Relaxed crystal structures

CoGaGe2 (Cmcm), relaxed in r2SCAN:
{"group": "Cmcm", "cell": {"a": 3.685, "b": 8.49, "c": 7.601}, "sites": [["Co", "4c", 0, 0.2139, 0.25], ["Ga", "4c", 0, 0.9273, 0.25], ["Ge", "8f", 0, 0.3566, 0.5462]]}

KAuGa (P213), relaxed in r2SCAN:
{"group": "P2_13", "cell": {"a": 6.979}, "sites": [["K", "4a", 0.1136, 0.1136, 0.1136], ["Au", "4a", 0.8444, 0.8444, 0.8444], ["Ga", "4a", 0.4009, 0.4009, 0.4009]]}

Ca2Cu3Ga6 (P-62m), relaxed in r2SCAN:
{"group": "P-62m", "cell": {"a": 7.509, "c": 4.074}, "sites": [["Ca", "2c", "1/3", "2/3", 0], ["Cu", "3g", 0.365, 0, 0.5], ["Ga", "3f", 0.1978, 0, 0], ["Ga", "3g", 0.6921, 0, 0.5]]}

CaPtGa (P213), relaxed in r2SCAN:
{"group": "P2_13", "cell": {"a": 6.536}, "sites": [["Ca", "4a", 0.0848, 0.0848, 0.0848], ["Pt", "4a", 0.8114, 0.8114, 0.8114], ["Ga", "4a", 0.415, 0.415, 0.415]]}

KAuGa (Pnma), relaxed in r2SCAN:
{"group": "Pnma", "cell": {"a": 8.071, "b": 4.695, "c": 7.568}, "sites": [["K", "4c", 0.0033, 0.25, 0.6594], ["Au", "4c", 0.3192, 0.25, 0.3847], ["Ga", "4c", 0.1474, 0.25, 0.0731]]}

LiCo3Ga4 (Im-3m), relaxed in r2SCAN:
{"group": "Im-3m", "cell": {"a": 5.761}, "sites": [["Li", "2a", 0, 0, 0], ["Co", "6b", 0, 0.5, 0.5], ["Ga", "8c", 0.25, 0.25, 0.25]]}
